Relaxed structures: PbSn4Te5

In PbSn4Te5, one Sn atom in 12 (site 2 of 2) was replaced by Ag or Sb. All runs used one cell of 30 atoms, in which the atoms and the lattice relaxed.

PbSn4Te5 (C2/m), relaxed in PBEsol:
{"group": "C2/m", "cell": {"a": 7.737, "b": 4.466, "c": 18.44, "beta": 98.12}, "sites": [["Pb", "2a", 0, 0, 0], ["Sn", "4i", 0.0991, 0.5, 0.7966], ["Sn", "4i", 0.1998, 0, 0.5989], ["Te", "2d", 0, 0.5, 0.5], ["Te", "4i", 0.1008, 0, 0.3022], ["Te", "4i", 0.2017, 0.5, 0.1051]]}

Ag substituting for Sn (site 2 of 2) in PbSn4Te5 (C2/m), 1 in 12, relaxed in PBEsol:
30
Lattice="-6.629 -3.8444 0.0083 -6.614 3.8185 0.0165 2.2385 -1.2924 -18.254" pbc="T T T"
Pb -6.589 -1.372 -18.151
Pb -2.232 -1.27 -18.171
Pb -10.95 -1.289 -18.143
Te 0.027 -0.103 -16.245
Te -8.725 0.012 -16.229
Te -4.455 0.016 -16.229
Sn -4.384 -2.569 -14.533
Ag -6.593 1.249 -14.514
Sn -2.183 1.243 -14.533
Te -2.111 -1.337 -12.8
Te -6.599 -1.21 -12.792
Te -4.465 2.485 -12.791
Sn -6.609 -3.794 -11.007
Sn -8.862 -0.062 -10.999
Sn -4.348 -0.049 -11
Te -6.604 1.257 -9.155
Te -4.394 -2.571 -9.148
Te -2.183 1.257 -9.148
Sn -6.616 -1.265 -7.353
Sn -4.428 2.524 -7.353
Sn -2.174 -1.303 -7.346
Te -6.605 -3.844 -5.509
Te -8.816 -0.036 -5.501
Te -4.403 -0.014 -5.512
Sn -4.388 -2.547 -3.688
Sn -2.204 1.235 -3.688
Sn -6.642 1.276 -3.674
Te -11.025 -1.3 -1.87
Te -6.616 -1.299 -1.877
Te -2.209 -1.281 -1.86

Sb substituting for Sn (site 2 of 2) in PbSn4Te5 (C2/m), 1 in 12, relaxed in PBEsol:
30
Lattice="-6.6121 -3.7997 -0.0143 -6.6274 3.8263 -0.0287 2.1506 -1.2416 -18.6506" pbc="T T T"
Te -0.046 -0.01 -16.682
Te -8.841 0.062 -16.71
Te -4.501 0.06 -16.674
Sn -4.454 -2.505 -14.878
Sb -6.674 1.314 -14.866
Sn -2.256 1.302 -14.878
Te -2.206 -1.265 -13.056
Te -6.657 -1.21 -13.052
Te -4.479 2.561 -13.052
Sn -6.644 -3.769 -11.176
Sn -8.869 0.03 -11.19
Sn -4.452 0.031 -11.171
Te -4.434 -2.513 -9.354
Te -6.647 1.299 -9.366
Te -2.239 1.288 -9.354
Sn -2.223 -1.256 -7.467
Sn -11.057 -1.232 -7.515
Sn -6.645 -1.243 -7.5
Te -6.629 -3.787 -5.662
Te -8.846 0.026 -5.677
Te -4.435 0.021 -5.665
Sn -4.414 -2.526 -3.8
Sn -6.644 1.297 -3.829
Sn -2.218 1.278 -3.8
Te -6.625 -1.25 -1.987
Te -2.216 -1.26 -1.962
Te -4.429 2.554 -1.987
Pb -6.602 -3.791 -0.024
Pb -8.829 0.005 -0.038
Pb -4.424 0.015 -0.028
